Relaxed structures from a DFT study of the etch step (*Si)2(*SiH)Si(CH3) + HF(g) → (*Si)2SiF(CH3) + *SiH2 (HF breaking the Si-Si dimer bond) on Si(100)-(2×1), with one H on each dimer atom

They can include metastable forms, forms that only their symmetry keeps from distorting, and reference structures, such as a clean host or a free molecule. Many lattices were held, and may come from another functional. Learned potentials proposed many of the starting structures, and made any amorphous part.

A slab (1 C, 1 F, 27 H and 56 Si atoms), relaxed in r2SCAN+rVV10 with the first 32 atoms held:
85
Lattice="10.8715 0 0 0 10.8715 0 0 0 25" pbc="T T F"
H 0.806 0.806 6.005
H 6.239 0.804 6
H 1.912 1.912 6.005
H 7.35 1.914 6
H 3.524 3.524 6.005
H 8.957 3.522 6
H 4.63 4.63 6.005
H 10.068 4.632 6
H 0.804 6.239 6
H 6.242 6.242 6.005
H 7.348 7.348 6.005
H 1.914 7.35 6
H 3.522 8.957 6
H 8.959 8.959 6.005
H 4.632 10.068 6
H 10.066 10.066 6.005
Si 0 0 6.928
Si 5.436 0 6.928
Si 2.718 2.718 6.928
Si 8.154 2.718 6.928
Si 0 5.436 6.928
Si 5.436 5.436 6.928
Si 2.718 8.154 6.928
Si 8.154 8.154 6.928
Si 4.077 1.359 8.287
Si 9.513 1.359 8.287
Si 1.359 4.077 8.287
Si 6.795 4.077 8.287
Si 4.077 6.795 8.287
Si 9.513 6.795 8.287
Si 1.359 9.513 8.287
Si 6.795 9.513 8.287
Si 8.128 0.026 9.642
Si 0.001 2.733 9.644
Si 5.46 2.693 9.644
Si 8.162 5.419 9.638
Si 2.693 5.46 9.645
Si 0.02 8.133 9.639
Si 5.419 8.154 9.643
Si 2.734 10.864 9.641
Si 4.076 4.076 10.918
Si 9.51 9.515 10.913
Si 1.394 1.386 10.963
Si 9.518 4.082 11.033
Si 6.772 6.762 10.957
Si 4.07 9.505 11.037
Si 6.794 1.36 11.086
Si 1.354 6.801 11.079
Si 0.003 0.01 12.224
Si 8.142 8.153 12.223
Si 2.763 2.762 12.308
Si 5.401 5.389 12.297
Si 8.184 2.745 12.44
Si 10.836 5.442 12.449
Si 5.406 10.843 12.441
Si 2.712 8.183 12.456
Si 9.589 1.3 13.697
Si 4.033 1.396 13.749
Si 1.382 4.042 13.724
Si 6.759 4.118 13.745
Si 4.125 6.76 13.716
Si 9.421 6.876 13.714
Si 6.851 9.437 13.698
Si 1.274 9.601 13.72
Si 2.204 0.511 14.95
Si 0.497 2.217 14.938
Si 7.642 5.946 14.947
Si 5.938 7.653 14.936
Si 10.319 8.698 14.908
Si 8.634 10.39 14.897
Si 5.71 2.445 15.023
H 6.767 1.389 15.057
Si 2.782 5.377 15.056
F 3.774 4.334 15.81
H 1.445 7.191 16.088
H 2.555 0.127 16.349
H 0.107 2.58 16.334
H 8.028 5.595 16.346
H 5.568 8.039 16.331
H 10.63 8.377 16.33
H 8.292 10.733 16.308
H 5.422 2.741 16.444
C 1.971 6.305 16.445
H 1.26 5.681 16.994
H 2.752 6.636 17.139

A slab (1 C, 1 F, 27 H and 56 Si atoms), relaxed in r2SCAN+rVV10 with the first 32 atoms held:
85
Lattice="10.8715 0 0 0 10.8715 0 0 0 25" pbc="T T F"
H 0.806 0.806 6.005
H 6.239 0.804 6
H 1.912 1.912 6.005
H 7.35 1.914 6
H 3.524 3.524 6.005
H 8.957 3.522 6
H 4.63 4.63 6.005
H 10.068 4.632 6
H 0.804 6.239 6
H 6.242 6.242 6.005
H 7.348 7.348 6.005
H 1.914 7.35 6
H 3.522 8.957 6
H 8.959 8.959 6.005
H 4.632 10.068 6
H 10.066 10.066 6.005
Si 0 0 6.928
Si 5.436 0 6.928
Si 2.718 2.718 6.928
Si 8.154 2.718 6.928
Si 0 5.436 6.928
Si 5.436 5.436 6.928
Si 2.718 8.154 6.928
Si 8.154 8.154 6.928
Si 4.077 1.359 8.287
Si 9.513 1.359 8.287
Si 1.359 4.077 8.287
Si 6.795 4.077 8.287
Si 4.077 6.795 8.287
Si 9.513 6.795 8.287
Si 1.359 9.513 8.287
Si 6.795 9.513 8.287
Si 8.13 0.024 9.641
Si 5.459 2.694 9.642
Si 10.848 2.741 9.642
Si 8.175 5.413 9.642
Si 2.695 5.459 9.642
Si 0.024 8.13 9.642
Si 5.413 8.177 9.642
Si 2.742 10.848 9.642
Si 1.359 1.358 10.912
Si 4.079 4.077 10.915
Si 6.793 6.794 10.916
Si 9.511 9.512 10.913
Si 6.795 1.359 11.083
Si 9.51 4.076 11.081
Si 1.361 6.796 11.082
Si 4.076 9.511 11.082
Si 2.717 2.718 12.225
Si 5.434 5.437 12.233
Si 8.152 8.155 12.227
Si 0 10.87 12.226
Si 8.153 2.717 12.484
Si 0.001 5.434 12.476
Si 2.723 8.152 12.486
Si 5.44 10.867 12.482
Si 9.59 1.279 13.719
Si 3.994 1.426 13.714
Si 1.442 4.005 13.714
Si 6.723 4.159 13.725
Si 4.151 6.71 13.731
Si 9.435 6.869 13.713
Si 6.87 9.429 13.726
Si 1.281 9.588 13.719
Si 2.204 0.508 14.938
Si 0.507 2.215 14.93
Si 4.901 3.242 14.902
Si 7.655 5.945 14.947
Si 10.363 8.659 14.933
Si 8.661 10.363 14.938
Si 3.194 4.952 14.978
Si 5.944 7.64 14.95
H 2.585 0.134 16.332
H 0.129 2.588 16.326
H 5.286 2.824 16.302
H 8.064 5.566 16.328
H 5.571 8.026 16.342
H 10.74 8.281 16.328
H 8.29 10.739 16.334
C 2.668 5.436 16.719
H 1.866 6.179 16.666
H 5.626 4.138 17.305
H 2.292 4.569 17.27
H 3.506 5.861 17.275
F 5.758 4.942 17.76

A slab (1 C, 1 F, 27 H and 56 Si atoms), relaxed in r2SCAN+rVV10 with the first 32 atoms held:
85
Lattice="10.8715 0 0 0 10.8715 0 0 0 25" pbc="T T F"
H 0.806 0.806 6.005
H 6.239 0.804 6
H 1.912 1.912 6.005
H 7.35 1.914 6
H 3.524 3.524 6.005
H 8.957 3.522 6
H 4.63 4.63 6.005
H 10.068 4.632 6
H 0.804 6.239 6
H 6.242 6.242 6.005
H 7.348 7.348 6.005
H 1.914 7.35 6
H 3.522 8.957 6
H 8.959 8.959 6.005
H 4.632 10.068 6
H 10.066 10.066 6.005
Si 0 0 6.928
Si 5.436 0 6.928
Si 2.718 2.718 6.928
Si 8.154 2.718 6.928
Si 0 5.436 6.928
Si 5.436 5.436 6.928
Si 2.718 8.154 6.928
Si 8.154 8.154 6.928
Si 4.077 1.359 8.287
Si 9.513 1.359 8.287
Si 1.359 4.077 8.287
Si 6.795 4.077 8.287
Si 4.077 6.795 8.287
Si 9.513 6.795 8.287
Si 1.359 9.513 8.287
Si 6.795 9.513 8.287
Si 8.13 0.024 9.641
Si 5.46 2.694 9.642
Si 10.847 2.742 9.642
Si 8.176 5.413 9.642
Si 2.695 5.459 9.642
Si 0.024 8.13 9.642
Si 5.412 8.177 9.642
Si 2.741 10.848 9.641
Si 1.359 1.359 10.913
Si 4.079 4.077 10.914
Si 6.794 6.795 10.915
Si 9.511 9.512 10.913
Si 6.795 1.359 11.082
Si 9.51 4.077 11.081
Si 1.361 6.796 11.082
Si 4.076 9.512 11.082
Si 0 -0.001 12.226
Si 2.717 2.719 12.225
Si 5.435 5.437 12.231
Si 8.152 8.156 12.228
Si 8.153 2.717 12.485
Si 0 5.435 12.476
Si 2.722 8.152 12.485
Si 5.439 10.868 12.481
Si 9.59 1.28 13.719
Si 3.994 1.428 13.714
Si 1.442 4.006 13.714
Si 6.723 4.16 13.725
Si 4.153 6.712 13.725
Si 9.435 6.87 13.713
Si 6.87 9.431 13.725
Si 1.281 9.589 13.719
Si 2.205 0.509 14.937
Si 0.507 2.215 14.931
Si 4.9 3.245 14.903
Si 7.655 5.947 14.947
Si 5.944 7.641 14.949
Si 10.362 8.659 14.934
Si 8.661 10.363 14.938
Si 3.195 4.956 14.974
H 2.586 0.137 16.332
H 0.13 2.587 16.327
H 5.282 2.827 16.303
H 8.062 5.57 16.329
H 5.568 8.025 16.34
H 10.74 8.282 16.329
H 8.289 10.74 16.334
C 2.674 5.452 16.713
H 1.918 6.241 16.657
H 2.239 4.602 17.246
H 5.633 4.142 17.303
H 3.526 5.822 17.287
F 5.775 4.943 17.759

A slab (1 C, 1 F, 27 H and 56 Si atoms), relaxed in r2SCAN+rVV10 with the first 32 atoms held:
85
Lattice="10.8715 0 0 0 10.8715 0 0 0 25" pbc="T T F"
H 0.806 0.806 6.005
H 6.239 0.804 6
H 1.912 1.912 6.005
H 7.35 1.914 6
H 3.524 3.524 6.005
H 8.957 3.522 6
H 4.63 4.63 6.005
H 10.068 4.632 6
H 0.804 6.239 6
H 6.242 6.242 6.005
H 7.348 7.348 6.005
H 1.914 7.35 6
H 3.522 8.957 6
H 8.959 8.959 6.005
H 4.632 10.068 6
H 10.066 10.066 6.005
Si 0 0 6.928
Si 5.436 0 6.928
Si 2.718 2.718 6.928
Si 8.154 2.718 6.928
Si 0 5.436 6.928
Si 5.436 5.436 6.928
Si 2.718 8.154 6.928
Si 8.154 8.154 6.928
Si 4.077 1.359 8.287
Si 9.513 1.359 8.287
Si 1.359 4.077 8.287
Si 6.795 4.077 8.287
Si 4.077 6.795 8.287
Si 9.513 6.795 8.287
Si 1.359 9.513 8.287
Si 6.795 9.513 8.287
Si 8.13 0.023 9.642
Si 5.459 2.694 9.642
Si 10.849 2.742 9.642
Si 8.178 5.412 9.641
Si 2.694 5.458 9.642
Si 0.023 8.13 9.642
Si 5.413 8.178 9.641
Si 2.741 10.85 9.642
Si 1.36 1.361 10.916
Si 4.075 4.073 10.914
Si 6.797 6.796 10.912
Si 9.511 9.512 10.913
Si 6.795 1.359 11.083
Si 9.512 4.076 11.082
Si 1.358 6.793 11.082
Si 4.077 9.514 11.081
Si 10.869 0 12.224
Si 2.716 2.719 12.235
Si 5.436 5.435 12.221
Si 8.154 8.153 12.23
Si 5.437 0.001 12.484
Si 8.158 2.714 12.484
Si 0.001 5.431 12.484
Si 2.719 8.153 12.477
Si 9.597 1.282 13.724
Si 3.994 1.429 13.726
Si 1.441 4.003 13.73
Si 6.724 4.159 13.713
Si 4.151 6.71 13.71
Si 9.437 6.869 13.72
Si 6.873 9.436 13.722
Si 1.282 9.59 13.71
Si 2.206 0.496 14.946
Si 0.513 2.208 14.95
Si 4.909 3.254 14.903
Si 7.643 5.947 14.938
Si 5.937 7.646 14.931
Si 10.368 8.662 14.932
Si 8.665 10.364 14.938
Si 3.2 4.963 14.975
H 2.583 0.083 16.326
H 0.126 2.579 16.342
H 5.326 2.866 16.303
H 8.011 5.564 16.334
H 5.56 8.021 16.326
H 10.748 8.287 16.327
H 8.292 10.736 16.335
H 1.976 6.314 16.646
C 2.714 5.508 16.71
H 3.969 2.536 17.278
H 2.282 4.68 17.275
H 3.582 5.887 17.256
F 3.148 2.416 17.704

A slab (1 C, 1 F, 27 H and 56 Si atoms), relaxed in r2SCAN+rVV10 with the first 32 atoms held:
85
Lattice="10.8715 0 0 0 10.8715 0 0 0 25" pbc="T T F"
H 0.806 0.806 6.005
H 6.239 0.804 6
H 1.912 1.912 6.005
H 7.35 1.914 6
H 3.524 3.524 6.005
H 8.957 3.522 6
H 4.63 4.63 6.005
H 10.068 4.632 6
H 0.804 6.239 6
H 6.242 6.242 6.005
H 7.348 7.348 6.005
H 1.914 7.35 6
H 3.522 8.957 6
H 8.959 8.959 6.005
H 4.632 10.068 6
H 10.066 10.066 6.005
Si 0 0 6.928
Si 5.436 0 6.928
Si 2.718 2.718 6.928
Si 8.154 2.718 6.928
Si 0 5.436 6.928
Si 5.436 5.436 6.928
Si 2.718 8.154 6.928
Si 8.154 8.154 6.928
Si 4.077 1.359 8.287
Si 9.513 1.359 8.287
Si 1.359 4.077 8.287
Si 6.795 4.077 8.287
Si 4.077 6.795 8.287
Si 9.513 6.795 8.287
Si 1.359 9.513 8.287
Si 6.795 9.513 8.287
Si 8.127 0.026 9.642
Si 0.001 2.733 9.643
Si 5.46 2.694 9.644
Si 8.161 5.419 9.64
Si 2.693 5.46 9.645
Si 0.02 8.133 9.639
Si 5.421 8.152 9.643
Si 2.735 10.864 9.639
Si 4.076 4.077 10.919
Si 9.509 9.514 10.911
Si 1.394 1.384 10.959
Si 9.52 4.082 11.034
Si 6.769 6.759 10.962
Si 4.073 9.506 11.034
Si 6.794 1.36 11.086
Si 1.354 6.801 11.079
Si 0.002 0.009 12.221
Si 8.144 8.15 12.224
Si 2.764 2.757 12.304
Si 5.393 5.389 12.306
Si 8.183 2.746 12.44
Si 5.409 10.842 12.441
Si 10.841 5.44 12.452
Si 2.713 8.187 12.451
Si 9.588 1.299 13.695
Si 4.035 1.394 13.747
Si 1.388 4.034 13.723
Si 6.758 4.117 13.748
Si 4.116 6.769 13.722
Si 9.423 6.874 13.716
Si 6.853 9.435 13.698
Si 1.276 9.602 13.715
Si 2.205 0.509 14.948
Si 0.498 2.213 14.936
Si 7.643 5.946 14.949
Si 5.938 7.654 14.938
Si 10.326 8.699 14.905
Si 8.637 10.388 14.897
H 6.769 1.381 15.05
Si 5.713 2.438 15.023
Si 2.787 5.367 15.059
F 3.819 4.347 15.79
H 1.137 6.878 16.135
H 2.552 0.123 16.347
H 0.11 2.577 16.332
H 8.03 5.599 16.348
H 5.575 8.041 16.334
H 10.644 8.384 16.327
H 8.297 10.731 16.308
H 5.425 2.725 16.446
C 1.927 6.208 16.472
H 1.475 5.454 17.125
H 2.642 6.793 17.06

A slab (1 C, 1 F, 27 H and 56 Si atoms), relaxed in r2SCAN+rVV10 with the first 32 atoms held:
85
Lattice="10.8715 0 0 0 10.8715 0 0 0 25" pbc="T T F"
H 0.806 0.806 6.006
H 6.239 0.804 6
H 1.912 1.912 6.006
H 7.35 1.914 6
H 3.524 3.524 6.006
H 8.957 3.522 6
H 4.63 4.63 6.006
H 10.068 4.632 6
H 0.804 6.239 6
H 6.242 6.242 6.006
H 7.348 7.348 6.006
H 1.914 7.35 6
H 3.522 8.957 6
H 8.959 8.959 6.006
H 4.632 10.068 6
H 10.066 10.066 6.006
Si 0 0 6.928
Si 5.436 0 6.928
Si 2.718 2.718 6.928
Si 8.154 2.718 6.928
Si 0 5.436 6.928
Si 5.436 5.436 6.928
Si 2.718 8.154 6.928
Si 8.154 8.154 6.928
Si 4.077 1.359 8.287
Si 9.513 1.359 8.287
Si 1.359 4.077 8.287
Si 6.795 4.077 8.287
Si 4.077 6.795 8.287
Si 9.513 6.795 8.287
Si 1.359 9.513 8.287
Si 6.795 9.513 8.287
Si 8.128 0.026 9.642
Si 0.001 2.733 9.644
Si 5.46 2.694 9.645
Si 8.161 5.42 9.64
Si 2.693 5.461 9.646
Si 0.021 8.133 9.639
Si 5.421 8.153 9.644
Si 2.735 10.864 9.641
Si 4.076 4.077 10.919
Si 9.51 9.514 10.912
Si 1.394 1.384 10.961
Si 9.519 4.082 11.034
Si 6.769 6.759 10.961
Si 4.072 9.505 11.036
Si 6.794 1.361 11.086
Si 1.354 6.801 11.08
Si 0.003 0.009 12.223
Si 8.144 8.15 12.224
Si 2.763 2.759 12.307
Si 5.395 5.389 12.305
Si 8.184 2.746 12.441
Si 5.408 10.842 12.442
Si 10.84 5.441 12.452
Si 2.713 8.185 12.454
Si 9.588 1.299 13.696
Si 4.034 1.394 13.749
Si 1.385 4.037 13.725
Si 6.758 4.117 13.748
Si 4.118 6.765 13.724
Si 9.423 6.874 13.718
Si 6.853 9.435 13.698
Si 1.276 9.601 13.719
Si 0.497 2.214 14.938
Si 7.643 5.945 14.95
Si 5.939 7.654 14.938
Si 10.323 8.699 14.907
Si 8.635 10.389 14.897
Si 2.205 0.509 14.95
Si 5.713 2.438 15.023
H 6.77 1.382 15.05
Si 2.786 5.367 15.063
F 3.806 4.337 15.797
H 1.255 7.005 16.13
H 2.553 0.124 16.35
H 0.108 2.577 16.333
H 8.029 5.596 16.349
H 5.574 8.042 16.334
H 10.636 8.384 16.331
H 8.294 10.732 16.308
H 5.425 2.728 16.445
C 1.944 6.233 16.471
H 1.381 5.516 17.077
H 2.697 6.71 17.107
